Relaxed point defects in CeK2O3 (C2/m)

Each is one defect in a periodic cell, named by the atoms that it adds and removes. Nearby atoms may have rearranged, and its site needn't be the most stable one. Unless it was free, the lattice is the bulk crystal's, which may come from another functional.

One O vacancy (Ce8K16O23, charge +1, atomic moments summing to 0.7 μB), relaxed in r2SCAN:
47
Lattice="5.2458 -5.4069 -6.228 5.2458 5.4069 -6.228 7.2874 -5.4069 6.1782" pbc="T T T"
K 12.559 -1.668 -9.359
K 9.429 0.04 -9.379
O 13.435 -3.328 -7.457
O 10.356 -2.074 -7.515
O 7.683 0.014 -7.445
O 7.146 3.32 -7.436
O 7.087 -3.178 -7.231
Ce 8.56 -1.753 -6.334
K 8.363 -5.368 -6.239
K 14.632 -5.433 -6.221
Ce 11.548 -3.622 -6.233
Ce 8.384 1.824 -6.233
Ce 5.246 3.543 -6.227
O 5.946 -5.407 -5.069
O 12.246 -5.416 -5.056
O 9.609 -3.287 -5.062
O 12.737 -2.096 -5.047
O 9.108 0.004 -5.029
O 6.461 2.047 -5.022
K 10.452 -5.442 -3.152
K 4.285 1.646 -3.179
K 13.612 -7.105 -3.144
K 13.575 -3.762 -3.149
K 7.328 -3.744 -3.127
K 10.445 -1.698 -3.128
K 3.984 -1.634 -2.99
K 7.447 0.124 -3.013
O 11.281 -7.523 -1.276
O 8.181 -2.095 -1.263
O 11.753 -0.039 -1.295
O 8.659 -5.401 -1.239
O 11.335 -3.362 -1.244
O 5.048 -3.314 -1.245
O 5.545 0.013 -1.22
Ce 12.402 -9.122 -0.135
K 12.558 -5.467 -0.083
Ce 9.391 -7.208 -0.044
K 6.289 -5.389 -0.022
Ce 9.401 -3.604 -0.044
Ce 6.267 -1.812 -0.041
O 10.138 -5.41 1.147
O 10.634 -8.693 1.194
O 7.494 -3.313 1.172
O 4.345 -2.079 1.171
O 10.633 -2.109 1.163
K 8.282 -5.448 3.001
K 5.214 -3.735 3.029

One Ce vacancy (Ce7K16O24, charge -3, atomic moments summing to 0.8 μB), loosely relaxed in r2SCAN:
47
Lattice="5.2458 -5.4069 -6.228 5.2458 5.4069 -6.228 7.2874 -5.4069 6.1782" pbc="T T T"
K 9.333 0.143 -9.515
K 12.689 -1.78 -9.351
O 7.591 -3.2 -7.701
O 13.413 -3.412 -7.458
O 7.63 0.053 -7.501
O 7.24 3.335 -7.459
O 10.396 -2.052 -7.44
K 8.257 -5.343 -6.259
K 14.775 -5.344 -6.254
Ce 11.52 -3.591 -6.255
Ce 8.355 -1.831 -6.278
Ce 8.39 1.805 -6.286
K 5.253 -0.184 -6.231
O 9.62 -3.41 -5.057
O 12.633 -2.047 -5.068
O 9.183 0.06 -5.083
O 6.495 1.972 -5.07
O 12.258 -5.428 -5.046
O 6.066 -5.816 -4.828
O 15.436 -3.197 -4.81
O 6.808 -1.826 -4.829
K 10.348 -5.36 -3.186
K 7.208 -3.778 -3.196
K 10.345 -1.78 -3.157
K 4.298 -1.653 -3.213
K 4.342 1.753 -3.173
K 13.487 -7.062 -3.073
K 13.444 -3.65 -3.109
K 7.439 0.049 -3.1
O 10.979 -7.232 -1.45
O 11.72 -0.402 -1.46
O 5.09 -3.298 -1.292
O 8.608 -5.339 -1.201
O 11.293 -3.439 -1.219
O 8.169 -2.077 -1.246
O 5.53 -0.021 -1.237
Ce 12.528 -1.78 -0.054
Ce 9.424 -7.238 -0.007
K 6.27 -5.37 -0.031
Ce 9.402 -3.59 -0.001
Ce 6.272 -1.808 -0.027
O 10.157 -5.353 1.211
O 7.452 -3.302 1.233
O 4.37 -2.08 1.187
O 10.543 -2.07 1.185
K 5.336 -3.775 3.138
K 8.455 -5.264 3.228

One interstitial O atom (Ce8K16O25, charge -1, atomic moments summing to 0.9 μB), loosely relaxed in r2SCAN:
49
Lattice="5.2458 -5.4069 -6.228 5.2458 5.4069 -6.228 7.2874 -5.4069 6.1782" pbc="T T T"
K 12.632 -1.831 -9.362
K 9.455 0.035 -9.315
O 7.105 -3.304 -7.512
O 10.295 -2.103 -7.488
O 7.623 0.019 -7.419
O 7.179 3.345 -7.419
O 13.388 -3.229 -7.291
Ce 8.355 -1.848 -6.326
Ce 11.499 -3.564 -6.19
Ce 8.364 1.824 -6.118
O 9.193 -0.265 -5.114
O 6.229 2.165 -5.099
O 5.966 -5.365 -5.026
O 12.279 -5.377 -5.038
O 9.567 -3.34 -5.03
O 6.441 -2.13 -5.032
O 12.692 -2.014 -4.93
O 8.572 1.409 -4.002
K 13.678 -7.011 -3.226
K 7.372 -3.817 -3.169
K 10.435 -1.615 -3.156
K 7.195 -0.39 -3.151
K 4.267 1.686 -3.194
K 10.454 -5.396 -3.14
K 13.582 -3.724 -3.116
K 4.096 -1.687 -3.029
O 11.276 -3.312 -1.29
O 8.169 -2.117 -1.271
O 11.794 0.054 -1.26
O 11.283 -7.442 -1.168
O 8.676 -5.402 -1.213
O 5.024 -3.328 -1.182
O 5.536 0.053 -1.212
K 9.374 0.041 -0.153
K 6.274 -5.4 -0.073
K 12.518 -5.394 -0.061
Ce 12.492 -1.771 -0.079
K 3.106 0.052 -0.075
Ce 12.494 -8.98 -0.014
Ce 9.405 -3.573 -0.044
Ce 6.251 -1.779 -0.032
Ce 9.363 -7.189 0.055
O 4.428 -1.848 1.128
O 10.588 -8.738 1.233
O 10.143 -5.382 1.204
O 7.515 -3.301 1.178
O 10.552 -2.032 1.156
K 8.362 -5.37 3.095
K 5.576 -3.596 3.052

One interstitial Ce atom (Ce9K16O24, charge +3, atomic moments summing to 1 μB), loosely relaxed in r2SCAN:
49
Lattice="5.2458 -5.4069 -6.228 5.2458 5.4069 -6.228 7.2874 -5.4069 6.1782" pbc="T T T"
K 9.109 0.177 -9.485
K 11.781 -1.196 -9.007
O 13.132 -3.239 -7.583
O 6.99 -3.38 -7.541
O 10.069 -2.125 -7.385
O 7.17 3.192 -7.392
O 7.648 -0.071 -7.292
Ce 8.214 -1.995 -6.306
Ce 8.452 1.793 -6.329
Ce 11.369 -3.631 -6.198
K 11.412 0.017 -6.185
K 8.317 -5.485 -6.116
Ce 5.281 3.548 -6.127
O 12.273 -5.371 -5.131
O 6.321 -2.162 -5.126
O 5.833 -5.33 -5.003
O 9.455 -3.322 -4.999
O 12.62 -2.077 -5.044
O 6.904 2.322 -4.675
O 9.322 0.552 -4.445
K 13.749 -7.027 -3.345
K 7.099 -0.267 -3.288
K 10.492 -5.321 -3.161
K 7.332 -3.728 -3.192
K 13.457 -3.719 -3.153
K 4.29 -1.741 -3.208
K 4.229 1.631 -3.158
Ce 8.998 2.369 -3.239
K 10.425 -1.674 -3.111
O 10.743 -7.87 -1.656
O 8.223 -2.052 -1.382
O 8.609 -5.481 -1.29
O 5.082 -3.328 -1.275
O 11.402 -3.35 -1.224
O 11.927 -0.181 -1.227
O 5.458 0.011 -1.222
K 12.442 -5.55 -0.242
K 9.386 0.045 -0.231
Ce 12.395 -9.107 -0.098
Ce 9.447 -3.581 -0.148
Ce 6.359 -1.759 -0.148
Ce 9.259 -7.164 0.015
O 7.637 -3.208 0.978
O 10.526 -8.674 1.113
O 10.14 -5.409 1.08
O 10.666 -2.079 1.149
O 4.529 -1.97 1.254
K 6.505 -4.223 2.859
K 8.854 -5.722 3.338

O in place of one K atom (Ce8K15O25, charge +1, atomic moments summing to 1.7 μB), loosely relaxed in r2SCAN:
48
Lattice="5.2458 -5.4069 -6.228 5.2458 5.4069 -6.228 7.2874 -5.4069 6.1782" pbc="T T T"
K 12.684 -1.676 -9.51
K 9.303 0.034 -9.494
O 9.519 -2.856 -8.424
O 10.318 -2 -7.853
O 13.341 -3.341 -7.519
O 7.179 3.328 -7.496
O 7.042 -3.309 -7.351
O 7.652 -0.078 -7.435
Ce 8.403 1.834 -6.32
Ce 11.61 -3.765 -6.178
K 11.496 -0.066 -6.235
Ce 8.212 -1.757 -6.115
O 9.628 -3.245 -5.207
O 5.967 -5.419 -5.052
O 12.677 -2.19 -5.074
O 6.57 2.087 -5.134
O 12.325 -5.451 -5.002
O 6.417 -2.055 -4.952
O 9.071 -0.044 -5.045
K 13.742 -7.16 -3.21
K 10.432 -1.706 -3.155
K 7.126 0.187 -3.215
K 10.507 -5.479 -3.109
K 7.245 -3.771 -3.095
K 13.594 -3.756 -3.142
K 4.191 -1.531 -3.136
O 11.266 -7.539 -1.251
O 8.633 -5.456 -1.271
O 5.063 -3.364 -1.267
O 11.325 -3.363 -1.278
O 11.816 -0.014 -1.263
O 8.186 -2.172 -1.224
O 5.615 -0.069 -1.112
K 9.394 -0.047 -0.17
Ce 9.357 -7.233 -0.09
Ce 12.541 -1.85 -0.071
K 3.151 0.019 -0.097
Ce 12.452 -9.049 -0.028
K 12.491 -5.403 -0.011
Ce 9.433 -3.644 -0.036
Ce 6.314 -1.908 -0.008
O 10.07 -5.515 1.07
O 10.611 -2.075 1.078
O 10.609 -8.781 1.161
O 7.484 -3.402 1.182
O 4.392 -2.114 1.16
K 8.481 -5.338 3.128
K 5.231 -3.792 3.053

O in place of one K atom (Ce8K15O25, charge +3, atomic moments summing to 1.7 μB), loosely relaxed in r2SCAN:
48
Lattice="5.2458 -5.4069 -6.228 5.2458 5.4069 -6.228 7.2874 -5.4069 6.1782" pbc="T T T"
K 12.647 -1.686 -9.46
K 9.422 0.301 -9.353
O 9.969 -2.268 -8.356
O 13.386 -3.433 -7.521
O 7.611 -0.013 -7.453
O 7.203 3.372 -7.496
O 7.036 -3.256 -7.322
Ce 11.596 -3.805 -6.266
K 11.439 -0.141 -6.275
Ce 8.438 1.839 -6.29
Ce 5.415 3.657 -6.262
Ce 8.19 -1.737 -6.228
K 5.182 0.067 -6.141
O 9.706 -3.15 -5.311
O 6.591 2.149 -5.157
O 12.666 -2.235 -5.146
O 9.045 -0.036 -5.097
O 12.295 -5.462 -5.028
O 5.989 -5.406 -5.028
O 6.424 -2.034 -4.974
O 3.592 3.153 -4.126
K 7.137 0.166 -3.251
K 13.585 -3.725 -3.162
O 4.306 2.435 -3.208
K 13.496 -7.107 -3.072
K 10.469 -5.517 -3.134
K 7.308 -3.729 -3.125
K 10.451 -1.71 -3.144
K 4.188 -1.478 -3.122
O 8.613 -5.472 -1.264
O 11.272 -7.531 -1.242
O 5.096 -3.338 -1.238
O 8.247 -2.222 -1.156
O 11.853 -0.04 -1.204
O 5.636 -0.11 -1.148
O 11.222 -3.194 -1.028
Ce 9.37 -7.322 -0.067
K 3.194 0.077 -0.102
Ce 12.472 -8.985 -0.002
Ce 9.322 -3.791 -0.037
Ce 6.298 -1.92 0.009
K 9.465 -0.14 -0.007
O 10.03 -5.515 1.075
O 10.559 -8.742 1.173
O 7.505 -3.43 1.21
O 4.391 -2.109 1.179
K 5.21 -3.847 3.077
K 8.521 -5.246 3.174

O in place of one K atom (Ce8K15O25, charge -1), loosely relaxed in r2SCAN:
48
Lattice="5.2458 -5.4069 -6.228 5.2458 5.4069 -6.228 7.2874 -5.4069 6.1782" pbc="T T T"
K 12.45 -1.739 -9.422
K 9.401 -0.259 -9.422
O 9.828 -2.826 -7.972
O 13.354 -3.384 -7.556
O 7.625 -0.084 -7.484
O 7.198 3.321 -7.545
O 6.975 -3.326 -7.377
O 10.533 -1.654 -7.38
Ce 11.477 -3.674 -6.334
Ce 8.318 -1.846 -6.262
Ce 8.421 1.782 -6.336
O 6.555 2.08 -5.191
O 5.968 -5.463 -5.084
O 12.254 -5.416 -5.07
O 9.59 -3.333 -5.101
O 12.683 -2.17 -5.11
O 9.054 -0.033 -5.064
O 6.437 -2.094 -5.001
K 7.097 0.117 -3.28
K 13.697 -7.123 -3.186
K 10.434 -5.452 -3.183
K 13.598 -3.762 -3.223
K 10.413 -1.711 -3.18
K 7.232 -3.789 -3.112
K 4.172 -1.588 -3.143
O 11.24 -7.519 -1.277
O 8.618 -5.432 -1.285
O 5.086 -3.369 -1.273
O 11.341 -3.389 -1.337
O 8.213 -2.161 -1.271
O 11.797 -0.027 -1.314
O 5.588 -0.165 -1.188
Ce 9.328 -7.244 -0.084
Ce 9.446 -3.639 -0.067
Ce 12.54 -1.847 -0.15
K 3.147 0.013 -0.126
K 9.374 -0.025 -0.132
Ce 12.454 -9.022 -0.026
K 12.504 -5.427 -0.029
Ce 6.308 -1.858 -0.028
K 6.321 -5.34 0.201
O 10.623 -2.074 1.014
O 10.073 -5.503 1.065
O 10.551 -8.757 1.163
O 7.559 -3.312 1.212
O 4.364 -2.13 1.153
K 8.53 -5.27 3.147
K 5.152 -3.774 3.077

O in place of one K atom (Ce8K15O25, charge -3), loosely relaxed in r2SCAN:
48
Lattice="5.2458 -5.4069 -6.228 5.2458 5.4069 -6.228 7.2874 -5.4069 6.1782" pbc="T T T"
K 12.716 -1.744 -9.571
K 9.536 -0.983 -9.277
O 10.9 -3.284 -8.625
O 7.185 3.376 -7.651
O 13.565 -3.332 -7.572
O 7.6 -0.035 -7.463
O 7.003 -3.278 -7.288
O 10.115 -1.633 -6.887
Ce 11.321 -3.496 -6.696
Ce 8.435 1.785 -6.402
Ce 8.238 -1.777 -6.006
O 6.546 2.132 -5.332
O 12.682 -2.101 -5.172
O 5.909 -5.477 -5.069
O 12.311 -5.536 -5
O 9.365 -3.414 -5.002
O 6.259 -2.075 -4.872
O 8.974 0.118 -4.912
K 10.39 -5.281 -3.27
K 13.628 -3.768 -3.335
K 10.492 -1.71 -3.284
K 6.999 0.144 -3.223
K 4.153 -1.585 -3.123
K 13.528 -7.069 -3.047
K 7.111 -3.806 -3.043
O 11.348 -3.381 -1.41
O 11.797 0.001 -1.361
O 11.308 -7.495 -1.267
O 8.59 -5.395 -1.32
O 8.223 -2.145 -1.274
O 5.104 -3.354 -1.248
O 5.473 -0.264 -1.101
Ce 12.55 -1.834 -0.233
Ce 9.307 -7.236 -0.098
Ce 9.419 -3.616 -0.101
K 3.088 -0.005 -0.093
K 9.359 -0.008 -0.097
Ce 12.418 -9.012 0.02
K 12.485 -5.388 -0.014
Ce 6.307 -1.807 0.065
K 6.303 -5.274 0.224
O 10.636 -2.095 0.942
O 10.068 -5.455 1.046
O 10.531 -8.736 1.16
O 4.316 -2.13 1.184
O 7.612 -3.31 1.269
K 8.575 -5.177 3.144
K 5.143 -3.753 3.111

O in place of one K atom (Ce8K15O25, charge +2, atomic moments summing to 0.9 μB), loosely relaxed in r2SCAN:
48
Lattice="5.2458 -5.4069 -6.228 5.2458 5.4069 -6.228 7.2874 -5.4069 6.1782" pbc="T T T"
K 12.657 -1.695 -9.468
K 9.42 0.302 -9.356
O 9.976 -2.253 -8.355
O 13.399 -3.409 -7.514
O 7.197 3.369 -7.496
O 7.62 0.001 -7.442
O 7.032 -3.274 -7.334
Ce 11.594 -3.771 -6.253
Ce 8.441 1.824 -6.284
Ce 5.408 3.643 -6.263
Ce 8.198 -1.763 -6.22
K 11.466 -0.114 -6.24
O 9.662 -3.193 -5.278
O 12.675 -2.206 -5.127
O 9.066 -0.051 -5.085
O 6.581 2.13 -5.143
O 5.988 -5.419 -5.023
O 12.306 -5.448 -5.025
O 6.417 -2.041 -4.977
O 3.595 3.161 -4.117
K 13.594 -3.722 -3.166
K 7.157 0.156 -3.228
O 4.31 2.428 -3.202
K 13.499 -7.095 -3.059
K 10.46 -5.503 -3.145
K 7.302 -3.722 -3.126
K 10.451 -1.735 -3.15
K 4.189 -1.484 -3.124
O 8.599 -5.454 -1.281
O 11.272 -7.532 -1.245
O 5.092 -3.357 -1.24
O 8.243 -2.204 -1.178
O 11.838 -0.049 -1.214
O 5.626 -0.106 -1.135
O 11.253 -3.206 -1.043
Ce 9.363 -7.301 -0.074
Ce 9.313 -3.774 -0.056
K 9.446 -0.115 -0.051
K 3.185 0.061 -0.094
Ce 12.475 -9 -0.008
K 12.468 -5.352 0.025
Ce 6.303 -1.901 0.001
O 10.031 -5.514 1.062
O 10.568 -8.759 1.161
O 7.511 -3.415 1.217
O 4.391 -2.114 1.186
K 5.207 -3.836 3.079
K 8.504 -5.259 3.161

O in place of one K atom (Ce8K15O25, charge +4, atomic moments summing to 2.6 μB), loosely relaxed in r2SCAN:
48
Lattice="5.2458 -5.4069 -6.228 5.2458 5.4069 -6.228 7.2874 -5.4069 6.1782" pbc="T T T"
K 12.654 -1.691 -9.435
K 9.42 0.292 -9.351
O 9.964 -2.27 -8.349
O 13.371 -3.469 -7.527
O 7.576 -0.031 -7.456
O 7.199 3.368 -7.487
O 7.031 -3.245 -7.332
Ce 11.611 -3.796 -6.291
K 11.435 -0.157 -6.283
Ce 8.453 1.837 -6.275
Ce 8.174 -1.738 -6.242
Ce 5.441 3.667 -6.24
K 5.175 0.083 -6.12
O 9.712 -3.122 -5.351
O 12.683 -2.234 -5.158
O 9.038 -0.036 -5.116
O 6.59 2.162 -5.149
O 12.289 -5.451 -5.049
O 6.024 -5.437 -5.011
O 6.421 -2.039 -4.987
O 3.599 3.15 -4.132
K 7.119 0.157 -3.268
K 13.61 -3.72 -3.182
K 10.444 -1.695 -3.153
O 4.305 2.427 -3.204
K 13.501 -7.103 -3.09
K 10.461 -5.545 -3.146
K 7.283 -3.722 -3.114
K 4.187 -1.481 -3.121
O 8.621 -5.451 -1.251
O 11.252 -7.521 -1.232
O 5.093 -3.339 -1.227
O 5.631 -0.1 -1.151
O 11.868 -0.044 -1.187
O 8.233 -2.235 -1.143
O 11.188 -3.139 -0.979
Ce 9.365 -7.314 -0.055
K 3.197 0.09 -0.126
Ce 12.464 -8.986 -0.017
Ce 9.307 -3.796 -0.012
Ce 6.299 -1.908 -0.013
K 9.472 -0.16 -0.011
O 10.029 -5.496 1.087
O 10.565 -8.743 1.156
O 7.539 -3.473 1.224
O 4.417 -2.105 1.169
K 5.209 -3.851 3.08
K 8.539 -5.252 3.2

O in place of one K atom (Ce8K15O25, charge -2, atomic moments summing to 0.9 μB), loosely relaxed in r2SCAN:
48
Lattice="5.2458 -5.4069 -6.228 5.2458 5.4069 -6.228 7.2874 -5.4069 6.1782" pbc="T T T"
K 9.416 -0.114 -9.373
K 12.221 -1.775 -9.327
O 13.377 -3.355 -7.571
O 7.174 3.378 -7.584
O 7.601 0.014 -7.476
O 7.002 -3.236 -7.367
O 10.27 -1.748 -7.274
Ce 11.388 -3.629 -6.426
Ce 8.404 1.843 -6.336
Ce 8.353 -1.776 -6.237
K 5.224 0.019 -6.189
O 6.532 2.146 -5.212
O 5.991 -5.407 -5.072
O 12.25 -5.421 -5.051
O 9.55 -3.365 -5.085
O 12.661 -2.156 -5.135
O 6.404 -2.057 -4.972
O 9.031 0.033 -5.012
K 7.036 0.181 -3.293
K 13.699 -7.061 -3.181
K 10.375 -5.445 -3.215
K 13.557 -3.729 -3.236
K 10.451 -1.7 -3.207
K 7.285 -3.744 -3.124
K 4.191 -1.535 -3.134
O 4.922 1.453 -2.095
O 11.253 -7.486 -1.265
O 8.606 -5.42 -1.274
O 5.065 -3.397 -1.26
O 11.358 -3.353 -1.334
O 11.811 0.023 -1.333
O 8.293 -2.191 -1.24
O 5.666 -0.382 -1.171
K 3.173 0.035 -0.212
Ce 9.298 -7.251 -0.095
Ce 9.476 -3.628 -0.051
Ce 12.56 -1.781 -0.15
K 9.364 0 -0.129
Ce 12.485 -8.974 -0.017
Ce 6.357 -1.887 0.043
K 6.297 -5.345 0.184
O 10.654 -2.036 1.036
O 10.073 -5.509 1.051
O 10.563 -8.748 1.166
O 4.345 -2.111 1.17
O 7.599 -3.338 1.269
K 5.114 -3.741 3.103
K 8.611 -5.177 3.17

O in place of one Ce atom (Ce7K16O25, charge +2, atomic moments summing to 1.6 μB), loosely relaxed in r2SCAN:
48
Lattice="5.2458 -5.4069 -6.228 5.2458 5.4069 -6.228 7.2874 -5.4069 6.1782" pbc="T T T"
K 12.589 -1.772 -9.37
K 9.447 -0.104 -9.319
O 7.589 -3.131 -7.648
O 7.599 0.08 -7.479
O 7.096 3.326 -7.462
O 13.508 -3.232 -7.378
O 10.401 -2.085 -7.413
Ce 8.371 1.795 -6.316
K 14.646 -5.373 -6.201
Ce 11.421 -3.623 -6.233
Ce 8.334 -1.817 -6.233
K 5.228 -0.111 -6.173
Ce 5.261 3.486 -6.19
O 12.194 -5.405 -5.055
O 9.126 -0.033 -5.118
O 6.443 1.997 -5.054
O 5.948 -5.8 -4.994
O 9.571 -3.409 -5.045
O 12.691 -2.06 -4.961
O 6.741 -1.782 -4.787
K 10.257 -5.384 -3.312
K 13.604 -7.042 -3.169
K 7.18 -3.759 -3.164
K 10.329 -1.755 -3.205
K 4.325 -1.628 -3.178
K 13.388 -3.748 -3.054
K 4.303 1.676 -3.147
K 7.471 0.081 -3.046
O 11.531 -0.278 -1.505
O 5.031 -3.297 -1.279
O 8.656 -5.39 -1.248
O 11.37 -3.314 -1.219
O 8.174 -2.095 -1.218
O 5.524 -0.005 -1.238
O 11.454 -7.784 -1.064
O 11.736 -8.798 -0.197
Ce 6.212 -1.792 -0.054
K 3 0.045 -0.071
Ce 9.123 -7.07 0.031
K 6.225 -5.361 -0.025
Ce 9.322 -3.523 0.012
O 10.978 -8.721 0.936
O 10.037 -5.457 1.171
O 7.46 -3.292 1.196
O 4.311 -2.113 1.166
O 10.555 -2.116 1.177
K 5.254 -3.776 3.014
K 8.428 -5.194 3.282

O in place of one Ce atom (Ce7K16O25, charge -2), loosely relaxed in r2SCAN:
48
Lattice="5.2458 -5.4069 -6.228 5.2458 5.4069 -6.228 7.2874 -5.4069 6.1782" pbc="T T T"
O 11.338 -0.558 -11.064
K 9.446 0.152 -9.517
K 12.729 -1.863 -9.395
O 7.655 -3.223 -7.733
O 7.658 -0.03 -7.564
O 13.486 -3.437 -7.477
O 10.451 -2.041 -7.461
O 7.252 3.27 -7.493
Ce 8.434 -1.861 -6.426
Ce 11.584 -3.604 -6.271
Ce 8.37 1.76 -6.28
K 8.229 -5.354 -6.237
K 14.839 -5.298 -6.221
K 11.521 -0.009 -6.13
O 5.258 -3.167 -5.202
O 9.604 -3.349 -5.131
O 12.856 -2.136 -5.078
O 9.073 -0.121 -5.097
O 6.53 1.85 -5.1
O 12.288 -5.394 -5.04
O 6.1 -2.012 -4.741
K 10.251 -5.308 -3.283
K 10.32 -1.785 -3.153
K 4.385 1.792 -3.244
K 13.441 -7.105 -3.065
K 7.086 -3.84 -3.13
K 7.322 -0.08 -3.145
K 13.374 -3.726 -3.045
K 4.051 -1.458 -2.927
O 10.92 -7.147 -1.6
O 11.713 -0.414 -1.479
O 11.248 -3.459 -1.275
O 5.073 -3.332 -1.251
O 8.133 -2.054 -1.27
O 8.551 -5.346 -1.23
O 5.542 0.014 -1.199
Ce 9.46 -7.125 -0.178
K 12.494 -5.57 -0.16
Ce 12.52 -1.788 -0.1
Ce 9.398 -3.557 -0.041
Ce 6.258 -1.809 -0.008
O 10.11 -5.348 1.144
O 10.525 -2.063 1.148
O 11.077 -8.406 1.225
O 7.444 -3.295 1.205
O 4.357 -2.119 1.17
K 8.41 -5.206 3.201
K 5.297 -3.799 3.152

O in place of one Ce atom (Ce7K16O25, charge -4), loosely relaxed in r2SCAN:
48
Lattice="5.2458 -5.4069 -6.228 5.2458 5.4069 -6.228 7.2874 -5.4069 6.1782" pbc="T T T"
O 11.273 -0.516 -11.049
K 9.306 0.149 -9.574
K 12.684 -1.803 -9.355
O 7.685 -3.251 -7.852
O 10.394 -2.085 -7.458
O 7.599 -0.036 -7.535
O 7.223 3.285 -7.475
O 13.378 -3.428 -7.439
Ce 8.305 -1.905 -6.386
K 14.767 -5.356 -6.26
K 8.168 -5.346 -6.278
K 11.486 0.001 -6.28
Ce 8.363 1.754 -6.28
Ce 11.481 -3.611 -6.241
O 6.307 -2.641 -5.466
O 9.527 -3.418 -5.087
O 12.539 -2.08 -5.051
O 9.171 0.064 -5.104
O 6.5 1.912 -5.084
O 12.226 -5.458 -5.043
O 15.358 -3.225 -4.813
O 6.762 -1.587 -4.517
K 4.277 -1.706 -3.25
K 10.303 -5.387 -3.199
K 7.165 -3.796 -3.227
K 10.302 -1.797 -3.19
K 4.393 1.711 -3.243
K 13.437 -7.125 -3.069
K 13.41 -3.69 -3.127
K 7.524 0.142 -3.017
O 10.912 -7.242 -1.491
O 11.698 -0.446 -1.488
O 11.256 -3.496 -1.261
O 5.067 -3.331 -1.306
O 8.553 -5.32 -1.233
O 8.15 -2.076 -1.25
O 5.508 -0.035 -1.247
K 12.507 -5.654 -0.065
Ce 6.24 -1.824 -0.05
Ce 12.497 -1.815 -0.079
Ce 9.413 -7.265 -0.016
Ce 9.385 -3.625 -0.029
O 10.139 -5.377 1.195
O 7.413 -3.328 1.206
O 4.34 -2.091 1.164
O 10.509 -2.099 1.151
K 5.363 -3.789 3.119
K 8.444 -5.309 3.208

O in place of one Ce atom (Ce7K16O25, charge +3, atomic moments summing to 2.5 μB), loosely relaxed in r2SCAN:
48
Lattice="5.2458 -5.4069 -6.228 5.2458 5.4069 -6.228 7.2874 -5.4069 6.1782" pbc="T T T"
K 12.608 -1.775 -9.397
K 9.419 -0.014 -9.376
O 7.533 -3.109 -7.586
O 7.622 0.053 -7.462
O 7.108 3.317 -7.453
O 13.466 -3.23 -7.375
O 10.282 -1.997 -7.405
K 8.234 -5.351 -6.272
Ce 8.399 -1.773 -6.256
Ce 8.369 1.824 -6.315
K 14.664 -5.371 -6.201
Ce 11.454 -3.647 -6.219
K 5.236 -0.153 -6.171
Ce 5.242 3.47 -6.191
O 12.202 -5.394 -5.056
O 9.594 -3.396 -5.069
O 9.165 -0.071 -5.112
O 6.453 1.98 -5.064
O 5.929 -5.82 -5.009
O 12.672 -2.08 -4.975
O 6.827 -1.86 -4.888
K 10.282 -5.381 -3.283
K 13.6 -7.018 -3.171
K 7.194 -3.77 -3.168
K 10.339 -1.781 -3.177
K 4.23 -1.611 -3.141
K 7.472 0.062 -3.054
K 4.303 1.693 -3.124
K 13.385 -3.743 -3.048
O 11.533 -0.287 -1.497
O 5.01 -3.284 -1.281
O 8.66 -5.405 -1.246
O 11.375 -3.34 -1.203
O 8.154 -2.109 -1.216
O 5.529 0.018 -1.223
O 11.451 -7.786 -1.087
O 11.734 -8.79 -0.223
Ce 9.131 -7.067 0.039
K 6.244 -5.345 -0.043
Ce 9.315 -3.532 0.021
Ce 6.227 -1.803 -0.047
O 11.019 -8.683 0.928
O 10.025 -5.46 1.186
O 7.459 -3.288 1.205
O 4.312 -2.118 1.162
O 10.548 -2.137 1.186
K 5.266 -3.784 3.009
K 8.411 -5.203 3.288

O in place of one Ce atom (Ce7K16O25, charge +1, atomic moments summing to 2.5 μB), loosely relaxed in r2SCAN:
48
Lattice="5.2458 -5.4069 -6.228 5.2458 5.4069 -6.228 7.2874 -5.4069 6.1782" pbc="T T T"
K 12.641 -1.778 -9.39
K 9.448 -0.071 -9.322
O 7.588 -3.153 -7.668
O 7.581 0.057 -7.492
O 7.186 3.303 -7.505
O 13.476 -3.252 -7.379
O 10.343 -2.07 -7.398
K 8.246 -5.362 -6.278
Ce 8.317 -1.806 -6.251
K 11.452 0.039 -6.253
Ce 8.346 1.804 -6.327
K 14.694 -5.352 -6.248
Ce 11.408 -3.638 -6.229
K 5.218 -0.109 -6.151
O 12.218 -5.399 -5.057
O 9.109 -0.015 -5.112
O 6.404 2.054 -5.097
O 9.58 -3.426 -5.044
O 12.669 -2.076 -4.957
O 6.026 -5.788 -4.891
O 6.761 -1.782 -4.795
K 13.638 -7.04 -3.2
K 10.312 -5.393 -3.249
K 7.168 -3.772 -3.178
K 10.295 -1.788 -3.171
K 4.324 1.712 -3.176
K 4.242 -1.626 -3.13
K 13.306 -3.748 -3.006
K 7.446 0.075 -3.045
O 11.649 -0.398 -1.434
O 8.617 -5.43 -1.257
O 5.032 -3.302 -1.277
O 11.252 -3.444 -1.212
O 8.156 -2.077 -1.228
O 5.512 -0.01 -1.231
O 11.399 -7.722 -1.137
O 11.838 -8.616 -0.187
Ce 12.499 -1.828 -0.074
Ce 9.105 -7.068 0.034
Ce 9.363 -3.529 -0.016
Ce 6.229 -1.817 -0.032
O 11.006 -8.65 0.9
O 10.033 -5.488 1.181
O 7.466 -3.311 1.195
O 4.347 -2.124 1.196
O 10.531 -2.087 1.173
K 5.319 -3.857 3.013
K 8.425 -5.188 3.281
